Relaxed point defects in Ni5Si3 (P63/mcm)

Each is one defect in a periodic cell, named by the atoms that it adds and removes. Nearby atoms may have rearranged, and its site needn't be the most stable one. Unless it was free, the lattice is the bulk crystal's, which may come from another functional.

One interstitial O atom (Ni60OSi36), relaxed in r2SCAN with the lattice free:
97
Lattice="-0.0024 0.0041 -9.377 -0.0212 -11.5088 0.0052 -9.9775 5.7361 -0.0052" pbc="T T T"
Ni -6.679 -3.84 -9.375
Ni -3.334 -1.908 -9.375
Ni -0.889 -10.006 -8.213
Si -2.053 -7.99 -8.217
Ni -4.204 -7.24 -8.202
Ni -8.263 -5.786 -8.216
Ni -1.628 -5.752 -8.202
Si -5.924 -5.741 -8.196
Ni -4.233 -4.215 -8.2
Si -8.709 -3.553 -8.199
Si -2.065 -3.513 -8.196
Si -5.4 -2.193 -8.235
Ni -0.857 -1.51 -8.216
Si -9.277 -0.017 -8.202
Si -2.567 -0.007 -8.199
Si -5.346 2.253 -8.202
Si -8.662 3.456 -8.238
Ni -7.577 -1.552 -8.073
Ni -4.867 0.013 -8.073
Ni -7.48 1.41 -7.854
Ni -9.973 1.907 -7.057
Ni -6.664 3.817 -7.057
Ni -3.315 -9.585 -7.033
Ni -0.041 -7.695 -7.033
Ni -6.656 -3.834 -7.03
Ni -3.351 -1.926 -7.03
Si -1.304 -9.288 -5.857
Si -4.628 -7.98 -5.884
Ni -2.47 -7.267 -5.871
Si -7.42 -5.764 -5.883
Ni -5.096 -5.75 -5.874
Si -0.774 -5.755 -5.884
Ni -9.127 -4.276 -5.858
Ni -2.472 -4.235 -5.874
Si -4.634 -3.52 -5.851
Si -1.297 -2.229 -5.883
Ni -5.797 -1.505 -5.851
Ni -1.733 -0.007 -5.858
Ni -9.116 4.243 -5.885
Si -7.964 -2.265 -5.837
Ni -8.431 -0.037 -5.84
Si -4.056 -0.009 -5.837
Ni -5.752 1.509 -5.84
Si -7.954 2.231 -5.811
Ni -3.335 -9.597 -4.696
Ni -6.661 -7.653 -4.705
Ni -0.021 -7.683 -4.696
Ni -6.671 -3.858 -4.686
Ni -0.041 -3.831 -4.705
Ni -3.323 -1.925 -4.686
Ni -4.206 -7.254 -3.569
Ni -1.614 -5.758 -3.569
Si -9.265 -0.027 -3.587
Ni -7.538 1.509 -3.601
Si -5.344 2.238 -3.587
Si -8.698 3.519 -3.564
Ni -0.887 -10.01 -3.5
Si -2.055 -7.987 -3.526
Ni -8.242 -5.776 -3.498
Si -5.918 -5.767 -3.509
Ni -4.209 -4.257 -3.519
Si -8.707 -3.547 -3.509
Si -2.046 -3.531 -3.509
Si -5.371 -2.243 -3.531
Ni -7.533 -1.538 -3.539
Ni -0.876 -1.523 -3.498
Ni -4.901 -0.018 -3.539
Si -2.574 -0.006 -3.509
Ni -3.285 -9.578 -2.352
Ni -0.061 -7.717 -2.352
Ni -9.939 1.9 -2.359
Ni -6.676 3.784 -2.359
Ni -6.666 -3.861 -2.347
Ni -3.322 -1.93 -2.347
Ni -8.58 -0.147 -1.418
Ni -5.582 1.585 -1.418
Si -1.305 -9.287 -1.155
Si -4.612 -7.945 -1.186
Ni -2.47 -7.268 -1.153
Si -7.422 -5.766 -1.188
Si -0.812 -5.752 -1.186
Ni -5.094 -5.744 -1.186
Ni -2.478 -4.233 -1.186
Si -4.623 -3.539 -1.167
Si -7.948 -2.255 -1.172
Si -1.295 -2.229 -1.188
Ni -5.75 -1.587 -1.231
Si -4.072 -0.017 -1.172
Si -7.948 2.22 -1.218
Ni -9.118 -4.26 -1.15
Ni -1.751 -0.006 -1.15
Ni -9.095 4.208 -1.138
O -7.199 0.922 -0.468
Ni -6.635 -7.609 -0.013
Ni -0.092 -3.831 -0.013
Ni -9.981 -1.928 -0.002
Ni -3.339 1.907 -0.002
